Relaxed structures: Fm-3m Cu(110) on Pnma InSbS3(001)

8 cells of Cu(110) on 2 of InSbS3(001), with [1-1-4] along [010]; the film is strained by +2.2% and −3.3% in the plane and +1.1% along its normal. The learned potential PET-MAD placed the film on the substrate, for up to three pairs of terminations. DFT then relaxed up to 6 Å on each side of the interface, with the rest of the substrate held and the rest of the film rigid, and the same atoms of each slab alone.

The interface (Cu80In12S36Sb12), relaxed in r2SCAN+rVV10:
140
Lattice="-7.6539 0 0 -3.827 -9.3148 0 0 0 44.8" pbc="T T F"
S -4.783 -1.668 6.767
S -0.956 -1.668 6.767
Sb -6.692 -0.201 7.697
Sb -2.865 -0.201 7.697
S -6.695 -4.791 7.892
S -2.868 -4.791 7.892
In -8.607 -3.354 8.779
In -4.78 -3.354 8.779
S -8.612 -7.864 9.334
S -4.785 -7.864 9.334
S -6.693 -1.542 9.756
S -2.866 -1.542 9.756
In -6.692 -6.021 10.114
In -2.865 -6.021 10.114
S -8.605 -4.603 11.052
S -4.778 -4.603 11.052
Sb -8.61 -9.091 11.519
Sb -4.783 -9.091 11.519
S -10.524 -7.544 12.258
S -6.697 -7.544 12.258
S -6.697 -2.887 13.416
S -2.87 -2.887 13.416
Sb -8.611 -4.416 14.198
Sb -4.784 -4.416 14.198
S -8.611 -9.284 14.612
S -4.784 -9.284 14.612
In -6.697 -1.4 15.568
In -2.87 -1.4 15.568
S -6.697 -6.138 15.946
S -2.87 -6.138 15.946
S -8.611 -3.176 16.393
S -4.784 -3.176 16.393
In -8.611 -7.915 16.771
In -4.784 -7.915 16.771
S -6.697 -0.031 17.727
S -2.87 -0.031 17.727
Sb -6.697 -4.899 18.142
Sb -2.87 -4.899 18.142
S -8.611 -6.428 18.924
S -4.784 -6.428 18.924
S -4.784 -1.771 20.082
S -0.957 -1.771 20.082
Sb -2.856 -0.224 20.761
Sb -6.683 -0.239 20.941
S -6.622 -4.734 21.282
S -2.841 -4.722 21.354
In -8.532 -3.344 22.201
In -4.745 -3.281 22.239
S -8.64 -7.923 22.565
S -4.79 -7.852 22.609
S -2.851 -1.519 22.987
S -6.651 -1.611 23.058
In -6.617 -6.263 23.318
In -2.913 -6.294 23.411
S -8.548 -4.815 24.382
S -4.662 -4.718 24.625
Sb -4.47 -0.234 24.643
S -7.045 -7.533 25.62
S -3.215 -7.763 25.723
Sb -1.034 -1.615 25.668
Cu -4.673 -6.14 26.691
Cu -8.103 -4.875 26.655
Cu -3.989 -3.771 26.658
Cu -5.558 -8.604 26.843
Cu -8.981 -7.218 26.834
Cu -3.194 -1.456 26.837
Cu -6.142 -0.379 26.808
Cu -6.928 -2.741 26.953
Cu -1.706 -3.181 27.928
Cu -6.849 -6.712 27.999
Cu -2.596 -5.488 28.023
Cu -3.48 -7.859 28.099
Cu -5.876 -4.472 28.11
Cu -7.886 -9.013 28.194
Cu -5.012 -2.06 28.195
Cu -0.604 -0.92 28.196
Cu -8.095 -4.949 29.211
Cu -4.708 -6.16 29.331
Cu -3.759 -3.798 29.303
Cu -5.671 -8.454 29.37
Cu -9.031 -7.245 29.374
Cu -7.116 -2.681 29.41
Cu -2.802 -1.457 29.367
Cu -6.152 -0.287 29.417
Cu -3.523 -7.869 30.629
Cu -6.881 -6.696 30.583
Cu -2.578 -5.526 30.599
Cu -5.904 -4.4 30.633
Cu -1.616 -3.218 30.576
Cu -7.82 -9.022 30.657
Cu -4.95 -2.06 30.667
Cu -0.647 -0.886 30.662
Cu -5.678 -8.444 31.908
Cu -9.034 -7.277 31.904
Cu -4.714 -6.126 31.892
Cu -8.079 -4.959 31.854
Cu -3.752 -3.802 31.887
Cu -7.115 -2.639 31.91
Cu -2.794 -1.474 31.9
Cu -6.145 -0.299 31.924
Cu -7.829 -9.035 33.189
Cu -3.523 -7.87 33.189
Cu -6.872 -6.706 33.189
Cu -2.567 -5.542 33.189
Cu -5.915 -4.377 33.189
Cu -1.61 -3.213 33.189
Cu -4.958 -2.049 33.189
Cu -0.653 -0.884 33.189
Cu -5.677 -8.453 34.439
Cu -9.026 -7.289 34.439
Cu -4.72 -6.124 34.439
Cu -8.069 -4.96 34.439
Cu -3.764 -3.796 34.439
Cu -7.112 -2.631 34.439
Cu -2.807 -1.467 34.439
Cu -6.155 -0.303 34.439
Cu -7.826 -9.03 35.689
Cu -3.52 -7.866 35.689
Cu -6.869 -6.702 35.689
Cu -2.564 -5.537 35.689
Cu -5.912 -4.373 35.689
Cu -1.607 -3.209 35.689
Cu -4.955 -2.044 35.689
Cu -0.65 -0.88 35.689
Cu -5.676 -8.452 36.986
Cu -9.025 -7.287 36.986
Cu -4.72 -6.123 36.986
Cu -8.068 -4.959 36.986
Cu -3.763 -3.794 36.986
Cu -7.111 -2.63 36.986
Cu -2.806 -1.466 36.986
Cu -6.155 -0.301 36.986
Cu -7.83 -9.035 38.141
Cu -3.525 -7.871 38.141
Cu -6.873 -6.707 38.141
Cu -2.568 -5.542 38.141
Cu -5.917 -4.378 38.141
Cu -1.611 -3.214 38.141
Cu -4.96 -2.049 38.141
Cu -0.655 -0.885 38.141

The strained slab of Fm-3m Cu(110) alone (Cu80), relaxed in r2SCAN+rVV10:
80
Lattice="-7.6539 0 0 -3.827 -9.3148 0 0 0 25.6" pbc="T T F"
Cu -5.664 -8.464 7.145
Cu -9.013 -7.3 7.144
Cu -4.707 -6.136 7.145
Cu -8.056 -4.971 7.145
Cu -3.75 -3.807 7.145
Cu -7.1 -2.642 7.145
Cu -2.793 -1.478 7.145
Cu -6.142 -0.314 7.144
Cu -7.817 -9.046 8.293
Cu -3.511 -7.882 8.294
Cu -6.86 -6.718 8.294
Cu -2.555 -5.553 8.294
Cu -5.903 -4.389 8.293
Cu -1.598 -3.224 8.295
Cu -4.946 -2.061 8.293
Cu -0.641 -0.896 8.294
Cu -5.665 -8.465 9.605
Cu -9.014 -7.301 9.605
Cu -4.708 -6.137 9.605
Cu -8.057 -4.973 9.605
Cu -3.751 -3.808 9.605
Cu -7.099 -2.644 9.605
Cu -2.795 -1.479 9.605
Cu -6.143 -0.315 9.605
Cu -7.819 -9.049 10.864
Cu -3.513 -7.885 10.864
Cu -6.862 -6.721 10.864
Cu -2.557 -5.556 10.864
Cu -5.905 -4.392 10.864
Cu -1.6 -3.227 10.864
Cu -4.948 -2.063 10.864
Cu -0.643 -0.899 10.864
Cu -5.667 -8.469 12.144
Cu -9.016 -7.304 12.144
Cu -4.711 -6.14 12.144
Cu -8.059 -4.976 12.144
Cu -3.754 -3.811 12.144
Cu -7.102 -2.647 12.144
Cu -2.797 -1.483 12.144
Cu -6.145 -0.318 12.144
Cu -7.821 -9.052 13.43
Cu -3.515 -7.888 13.43
Cu -6.864 -6.723 13.43
Cu -2.559 -5.559 13.43
Cu -5.907 -4.395 13.43
Cu -1.602 -3.23 13.43
Cu -4.951 -2.066 13.43
Cu -0.645 -0.902 13.43
Cu -5.669 -8.47 14.68
Cu -9.018 -7.306 14.68
Cu -4.712 -6.142 14.68
Cu -8.061 -4.977 14.68
Cu -3.756 -3.813 14.68
Cu -7.104 -2.649 14.68
Cu -2.799 -1.484 14.68
Cu -6.147 -0.32 14.68
Cu -7.818 -9.048 15.93
Cu -3.512 -7.883 15.93
Cu -6.861 -6.719 15.93
Cu -2.556 -5.555 15.93
Cu -5.904 -4.39 15.93
Cu -1.599 -3.226 15.93
Cu -4.947 -2.062 15.93
Cu -0.642 -0.897 15.93
Cu -5.668 -8.469 17.226
Cu -9.017 -7.305 17.226
Cu -4.712 -6.14 17.226
Cu -8.06 -4.976 17.226
Cu -3.755 -3.812 17.226
Cu -7.103 -2.647 17.226
Cu -2.798 -1.483 17.226
Cu -6.147 -0.319 17.226
Cu -7.822 -9.053 18.382
Cu -3.517 -7.888 18.382
Cu -6.866 -6.724 18.382
Cu -2.56 -5.56 18.382
Cu -5.909 -4.395 18.382
Cu -1.603 -3.231 18.382
Cu -4.952 -2.067 18.382
Cu -0.647 -0.902 18.382
